Relaxed crystal structures

Tl3FeCl5 (I4/mcm), relaxed in r2SCAN+U:
{"group": "I4/mcm", "cell": {"a": 8.304, "c": 14.969}, "sites": [["Tl", "4a", 0, 0, 0.25], ["Tl", "8h", 0.1588, 0.6588, 0], ["Fe", "4b", 0, 0.5, 0.25], ["Cl", "4c", 0, 0, 0], ["Cl", "16l", 0.1544, 0.6544, 0.3464]]}

FeCl2 (Cmc21), relaxed in r2SCAN+U:
{"group": "Cmc2_1", "cell": {"a": 3.681, "b": 6.161, "c": 12.144}, "sites": [["Fe", "4a", 0, 0.1703, 0], ["Cl", "4a", 0, 0.1582, 0.387], ["Cl", "4a", 0, 0.4987, 0.113]]}

FeCl2F (Fddd), relaxed in r2SCAN+U:
{"group": "Fddd", "origin": 1, "cell": {"a": 7.345, "b": 9.989, "c": 19.271}, "sites": [["Fe", "16g", 0, 0, 0.0813], ["F", "16e", 0.1631, 0, 0], ["Cl", "32h", 0.2469, 0.0106, 0.1605]]}

Fe2OCl2 (Fddd), relaxed in r2SCAN+U:
{"group": "Fddd", "origin": 2, "cell": {"a": 6.212, "b": 10.069, "c": 10.876}, "sites": [["Fe", "16c", 0, 0, 0], ["O", "8a", 0.125, 0.125, 0.125], ["Cl", "16f", 0.125, 0.4447, 0.125]]}

Fe2OCl2 (Fddd), relaxed in PBE+U:
{"group": "Fddd", "origin": 2, "cell": {"a": 6.384, "b": 10.186, "c": 10.932}, "sites": [["Fe", "16c", 0, 0, 0], ["O", "8a", 0.125, 0.125, 0.125], ["Cl", "16f", 0.125, 0.4417, 0.125]]}

Fe2OCl2 (I4/mmm), relaxed in r2SCAN+U:
{"group": "I4/mmm", "cell": {"a": 4.012, "c": 11.595}, "sites": [["Fe", "4c", 0, 0.5, 0], ["O", "2a", 0, 0, 0], ["Cl", "4e", 0, 0, 0.3577]]}
